Relaxed structures: P-6m2 TaN(11-20) on Pnma Pd3B(010)

2 cells of TaN(11-20) on 1 of Pd3B(010), with [1-100] along [001]; the film is strained by −4.4% and −5.0% in the plane and +2.3% along its normal. The learned potential PET-MAD placed the film on the substrate, for up to three pairs of terminations. DFT then relaxed up to 6 Å on each side of the interface, with the rest of the substrate held and the rest of the film rigid, and the same atoms of each slab alone.

The interface (8 B, 16 N, 24 Pd and 16 Ta atoms), relaxed in r2SCAN+rVV10:
64
Lattice="4.8517 0 0 0 5.4737 0 0 0 40.32" pbc="T T F"
Pd 0.831 1.691 7.195
Pd 1.579 4.426 7.196
Pd 3.222 2.488 8.424
Pd 4.047 5.225 8.428
B 2.094 0.587 8.499
B 0.325 3.324 8.504
Pd 0.865 1.747 9.869
Pd 1.558 4.485 9.87
Pd 3.289 0.953 10.899
Pd 3.986 3.689 10.899
Pd 0.762 0.208 12.268
B 4.537 2.125 12.268
Pd 1.664 2.945 12.268
B 2.741 4.862 12.268
Pd 3.272 0.985 13.628
Pd 4.005 3.722 13.628
Pd 0.847 1.752 14.712
Pd 1.579 4.489 14.712
B 2.111 0.612 16.072
Pd 3.188 2.529 16.072
B 0.315 3.348 16.072
Pd 4.09 5.266 16.072
Pd 0.845 1.77 17.436
Pd 1.595 4.497 17.422
Pd 3.275 0.988 18.519
Pd 4.029 3.748 18.468
B 4.635 2.097 19.612
B 2.768 4.798 19.79
Pd 0.879 0.227 19.925
Pd 1.62 2.959 20.01
Pd 3.428 0.813 21.247
Pd 3.92 3.578 21.16
Ta 1.535 2.067 22.695
Ta 1.541 4.79 22.656
N 4.847 0.703 22.87
N 0.027 3.431 22.95
N 2.342 0.689 24.221
Ta 3.988 2.058 24.219
N 2.346 3.428 24.211
Ta 3.988 4.801 24.207
N 4.755 0.692 25.733
Ta 1.549 2.061 25.731
N 4.755 3.431 25.735
Ta 1.55 4.798 25.724
N 2.333 0.693 27.236
Ta 3.972 2.062 27.234
N 2.333 3.431 27.235
Ta 3.972 4.799 27.232
N 4.762 0.693 28.746
Ta 1.542 2.062 28.747
N 4.762 3.43 28.746
Ta 1.542 4.799 28.747
N 2.331 0.693 30.234
Ta 3.964 2.062 30.237
N 2.331 3.43 30.234
Ta 3.964 4.798 30.237
N 4.751 0.692 31.764
Ta 1.556 2.063 31.754
N 4.751 3.428 31.764
Ta 1.556 4.8 31.754
N 2.372 0.693 33.133
N 2.372 3.43 33.133
Ta 3.878 2.062 33.198
Ta 3.878 4.799 33.198

The strained slab of P-6m2 TaN(11-20) alone (16 N and 16 Ta atoms), relaxed in r2SCAN+rVV10:
32
Lattice="4.8517 0 0 0 5.4737 0 0 0 24" pbc="T T F"
N 4.831 0.694 6.826
Ta 1.477 2.062 6.759
N 4.831 3.431 6.826
Ta 1.477 4.799 6.759
N 2.349 0.694 8.216
Ta 3.988 2.062 8.209
N 2.349 3.431 8.216
Ta 3.987 4.799 8.209
N 4.753 0.694 9.73
Ta 1.55 2.062 9.728
N 4.753 3.431 9.73
Ta 1.55 4.799 9.728
N 2.332 0.694 11.237
Ta 3.97 2.062 11.234
N 2.332 3.431 11.237
Ta 3.97 4.799 11.234
N 4.763 0.694 12.748
Ta 1.543 2.063 12.75
N 4.763 3.43 12.748
Ta 1.543 4.799 12.75
N 2.332 0.693 14.236
Ta 3.964 2.062 14.239
N 2.332 3.43 14.236
Ta 3.964 4.799 14.239
N 4.752 0.692 15.767
Ta 1.556 2.063 15.757
N 4.752 3.429 15.767
Ta 1.556 4.8 15.757
N 2.373 0.694 17.136
N 2.373 3.43 17.136
Ta 3.879 2.063 17.201
Ta 3.879 4.8 17.201
